Relaxed structures from a DFT study of the aqueous cleavage of the Si-O bond of Si(OH)3-OSiH3 (a cluster model of SiO2) by F⁻ with NH4⁺; 3 further explicit waters, its parts already together

They can include metastable forms and fragments. Learned potentials proposed many of the starting structures.

The reactants' complex (1 F, 16 H, 1 N, 7 O and 2 Si atoms, singlet), relaxed in B3LYP-D4 in a continuum of water:
27
pbc="F F F"
O -1.301 0.549 -0.649
Si -1.194 -0.102 0.849
O 0.36 -0.49 1.203
O -1.84 0.949 1.913
O -2.058 -1.475 0.963
Si -2.465 -2.913 0.275
F 1.827 1.571 1.257
N 1.835 2.007 -1.335
O 0.61 -0.367 -2.358
O -0.124 3.023 2.191
O 1.496 -2.243 -0.605
H -0.682 0.209 -1.342
H 1.004 0.289 1.247
H -1.299 1.767 2.082
H -1.264 -3.776 0.157
H -3.469 -3.567 1.145
H -3.039 -2.687 -1.074
H 1.459 1.156 -1.802
H 1.86 1.857 -0.281
H 2.777 2.205 -1.685
H 1.228 2.804 -1.554
H 0.959 -1.155 -1.868
H 0.45 -0.651 -3.27
H 0.059 3.273 3.11
H 0.691 2.54 1.88
H 1.125 -1.7 0.131
H 0.996 -3.074 -0.579

The products' complex (1 F, 16 H, 1 N, 7 O and 2 Si atoms, singlet), relaxed in B3LYP-D4 in a continuum of water:
27
pbc="F F F"
O 2.674 -0.648 -1.258
Si 1.316 -1.535 -1.267
O 0.819 -2.04 0.181
O 0.141 -0.755 -2.091
O -1.077 -0.763 1.303
Si -1.739 -1.219 2.709
F 1.731 -2.848 -2.112
N 0.032 2.062 -1.718
O -2.268 -0.834 -1.035
O 0.042 1.57 1.016
O 2.718 1.295 0.569
H 2.729 0.101 -0.598
H 0.057 -1.543 0.663
H -0.809 -0.865 -1.777
H -1.76 -0.104 3.704
H -3.152 -1.676 2.545
H -0.993 -2.348 3.343
H 0.855 2.606 -1.997
H -0.033 2.02 -0.67
H -0.81 2.494 -2.112
H 0.12 1.082 -2.06
H -2.758 -1.665 -1.123
H -1.919 -0.824 -0.091
H -0.417 0.678 1.172
H -0.291 2.175 1.694
H 3.026 2.142 0.21
H 1.766 1.442 0.8

An intermediate (1 F, 16 H, 1 N, 7 O and 2 Si atoms, singlet), relaxed in B3LYP-D4 in a continuum of water:
27
pbc="F F F"
O -0.14 -0.274 2.397
Si -0.049 1.182 1.535
O 1.296 1.474 0.557
O -1.266 2.328 1.678
O -0.85 0.447 0.173
Si -2.069 -0.637 0.049
F 0.795 1.909 2.89
N 1.895 -0.843 -0.928
O 0.22 -0.702 -3.239
O -0.519 1.733 -2.213
O 1.1 -2.472 1.279
H 0.2 -0.206 3.302
H 2.024 1.908 1.024
H -1.113 2.954 2.4
H -1.576 -2.036 0.109
H -2.728 -0.438 -1.267
H -3.086 -0.455 1.118
H 2.875 -0.973 -1.196
H 1.621 -1.569 -0.23
H 1.288 -0.899 -1.775
H 1.767 0.087 -0.473
H -0.551 -1.288 -3.217
H -0.127 0.187 -2.976
H -1.386 2.081 -2.469
H -0.648 1.355 -1.308
H 0.613 -1.728 1.712
H 0.415 -3.124 1.066
